Relaxed surfaces of Zn2Ir6B (Fm-3m)

Miller indices refer to the conventional cell with roughly a = 7.8 Å. A slab's termination, or an adsorbate's site, needn't be the most stable one. Unless it was free, the lattice is the bulk crystal's, which may come from another functional.

A (111) slab (3 B, 18 Ir and 6 Zn atoms), relaxed in r2SCAN:
27
Lattice="5.5765 0 0 -2.7883 4.8294 0 0 0 25.7943" pbc="T T F"
Zn 2.788 1.61 7.207
Ir 0 1.718 7.236
Ir -1.3 3.97 7.236
Ir 1.3 3.97 7.236
B 0 0 8.319
Ir 1.445 0.834 9.534
Ir 4.132 0.834 9.534
Zn 0 3.22 9.501
Ir 2.788 3.161 9.534
Ir 2.788 0.056 11.682
Ir 1.442 2.387 11.682
Ir 4.134 2.387 11.682
Zn 0 0 11.807
B 0 3.22 12.897
Zn 2.788 1.61 13.987
Ir 0 1.554 14.112
Ir -1.442 4.052 14.112
Ir 1.442 4.052 14.112
Ir 1.344 0.776 16.26
Ir 4.233 0.776 16.26
Zn 0 3.22 16.294
Ir 2.788 3.278 16.26
B 2.788 1.61 17.476
Zn 0 0 18.588
Ir -1.3 2.469 18.558
Ir 1.3 2.469 18.558
Ir 0 4.721 18.558

A (111) slab (6 B, 36 Ir and 12 Zn atoms), relaxed in r2SCAN:
54
Lattice="5.5765 0 0 0 9.6588 0 0 0 27.9796" pbc="T T F"
B 0 9.518 7.429
Ir 0 7.725 8.3
Zn 2.788 8.048 8.337
Ir 1.456 0.844 8.358
Ir 4.12 0.844 8.358
Zn 0 3.226 8.37
Ir 2.788 3.22 8.428
Ir 1.512 5.571 8.447
Ir 4.065 5.571 8.447
Ir 2.788 0.049 10.504
Ir 1.457 2.381 10.549
Ir 4.119 2.381 10.549
Ir 0 4.893 10.531
Ir 1.34 7.207 10.538
Ir 4.237 7.207 10.538
Zn 0 9.641 10.566
Zn 2.788 4.816 10.688
B 0 3.227 11.71
B 2.788 8.051 11.722
Ir 0 1.555 12.889
Zn 2.788 1.6 12.876
Ir 1.445 4.057 12.892
Ir 4.131 4.057 12.892
Zn 0 6.446 12.879
Ir 2.788 6.39 12.896
Ir 1.34 8.895 12.886
Ir 4.236 8.895 12.886
Ir 1.34 0.764 15.094
Ir 4.236 0.764 15.094
Zn 0 3.213 15.1
Ir 2.788 3.269 15.084
Ir 1.445 5.602 15.088
Ir 4.131 5.602 15.088
Ir 0 8.104 15.091
Zn 2.788 8.059 15.104
B 2.788 1.608 16.258
B 0 6.432 16.269
Zn 2.788 4.843 17.292
Zn 0 0.018 17.414
Ir 1.34 2.451 17.442
Ir 4.237 2.451 17.442
Ir 0 4.765 17.449
Ir 1.457 7.278 17.431
Ir 4.119 7.278 17.431
Ir 2.788 9.61 17.476
Ir 1.512 4.088 19.533
Ir 4.065 4.088 19.533
Zn 2.788 1.611 19.643
Zn 0 6.432 19.609
Ir 2.788 6.439 19.552
Ir 1.456 8.815 19.622
Ir 4.12 8.815 19.622
Ir 0 1.933 19.679
B 0 0.141 20.551

A (110) slab (4 B, 24 Ir and 8 Zn atoms), relaxed in r2SCAN:
36
Lattice="5.5765 0 0 0 7.8864 0 0 0 25.3612" pbc="T T F"
Ir 1.305 0 7.483
Ir 4.271 0 7.483
B 2.788 3.943 8.301
Ir 2.788 1.913 8.487
Ir 2.788 5.974 8.487
Zn 0 2.002 8.591
Zn 0 5.885 8.591
Ir 1.338 3.943 9.768
Ir 4.239 3.943 9.768
Ir 1.474 0 10.016
Ir 4.102 0 10.016
Ir 0 2.047 11.272
Zn 2.788 1.986 11.281
Ir 0 5.84 11.272
Zn 2.788 5.9 11.281
B 0 0 11.431
Ir 1.358 3.943 12.477
Ir 4.219 3.943 12.477
Ir 1.431 0 12.884
Ir 4.146 0 12.884
B 2.788 3.943 13.93
Ir 2.788 1.896 14.089
Zn 0 1.957 14.081
Zn 0 5.929 14.081
Ir 2.788 5.99 14.089
Ir 1.314 3.943 15.345
Ir 4.263 3.943 15.345
Ir 1.451 0 15.593
Ir 4.126 0 15.593
Zn 2.788 1.941 16.77
Zn 2.788 5.945 16.77
Ir 0 2.031 16.874
Ir 0 5.856 16.874
B 0 0 17.06
Ir 1.483 3.943 17.878
Ir 4.093 3.943 17.878

A (331) slab (6 B, 36 Ir and 12 Zn atoms), relaxed in r2SCAN:
54
Lattice="5.5765 0 0 2.7883 12.1538 0 0 0 24.3072" pbc="T T F"
Zn 2.788 2.047 7.352
Ir 5.577 1.981 7.422
Ir 4.282 8.133 7.481
Ir 6.871 8.133 7.481
B 2.788 12.087 7.468
Ir 1.3 4.128 8.089
Ir 4.276 4.128 8.089
Ir 2.788 10.167 8.114
Zn 5.577 10.305 8.166
Ir 2.788 6.523 8.841
Ir 1.462 0.28 8.908
Ir 4.114 0.28 8.908
Zn 5.577 6.318 8.957
B 2.788 4.555 9.408
Ir 2.788 2.527 9.926
Zn 5.577 2.601 9.948
Ir 4.111 8.643 9.985
Ir 7.042 8.643 9.985
Zn 2.788 10.87 10.819
Ir 5.577 10.938 10.781
Ir 1.355 4.828 10.865
Ir 4.221 4.828 10.865
B 5.577 8.978 11.374
Ir 1.433 0.94 11.509
Ir 4.143 0.94 11.509
Ir 5.577 6.95 11.703
Zn 2.788 7.037 11.713
Zn 2.788 3.197 12.594
Ir 5.577 3.285 12.604
Ir 4.143 9.295 12.798
Ir 7.01 9.295 12.798
B 5.577 1.256 12.933
Ir 1.355 5.406 13.442
Ir 4.221 5.406 13.442
Ir 2.788 11.45 13.526
Zn 5.577 11.519 13.488
Ir 1.466 1.592 14.322
Ir 4.111 1.592 14.322
Zn 5.577 7.633 14.359
Ir 2.788 7.708 14.381
B 2.788 5.68 14.899
Zn 5.577 3.916 15.35
Ir 4.114 9.955 15.399
Ir 7.039 9.955 15.399
Ir 2.788 3.711 15.467
Zn 2.788 12.083 16.142
Ir 2.788 0.068 16.193
Ir 4.276 6.107 16.218
Ir 6.877 6.107 16.218
Ir 1.294 2.101 16.826
Ir 4.282 2.101 16.826
B 5.577 10.301 16.839
Ir 5.577 8.254 16.885
Zn 2.788 8.187 16.955

A (311) slab (5 B, 30 Ir and 10 Zn atoms), relaxed in r2SCAN:
45
Lattice="5.5765 0 0 -2.7883 9.2476 0 0 0 25.0679" pbc="T T F"
Zn 0 7.84 7.234
Ir 2.789 8.03 7.365
Zn -0.001 1.267 7.617
Ir 2.789 1.046 7.734
B 0.001 4.681 7.704
Ir 1.506 3.275 8.07
Ir 4.07 3.277 8.069
Ir -1.45 6.054 8.341
Ir 1.45 6.054 8.34
Ir -1.47 8.771 9.504
Ir 1.472 8.773 9.504
B 2.788 1.011 9.789
Ir 0 4.362 9.916
Zn 2.789 4.27 10.026
Ir 2.788 6.747 10.632
Zn 0 6.84 10.614
Ir 1.313 2.156 10.72
Ir 4.264 2.156 10.72
Zn 0 0.07 11.915
Ir 2.788 0.133 11.865
Ir -1.324 4.477 12.166
Ir 1.325 4.477 12.166
B 2.788 5.885 12.534
Ir -1.325 7.293 12.902
Ir 1.324 7.292 12.902
Ir 0 2.389 13.203
Zn 2.788 2.452 13.153
Ir 1.475 0.366 14.348
Ir 4.101 0.366 14.348
Ir 2.789 5.023 14.436
Zn 0 4.93 14.454
Zn 2.788 7.5 15.042
Ir 0 7.407 15.152
B 0 1.511 15.279
Ir 1.47 2.998 15.564
Ir 4.105 2.997 15.564
Ir -1.45 5.715 16.728
Ir 1.45 5.716 16.727
Ir -1.506 8.494 16.998
Ir 1.507 8.493 16.999
Ir -0.001 1.476 17.334
B -0.001 7.088 17.363
Zn 2.789 1.256 17.451
Ir 2.787 3.74 17.702
Zn 0 3.929 17.834
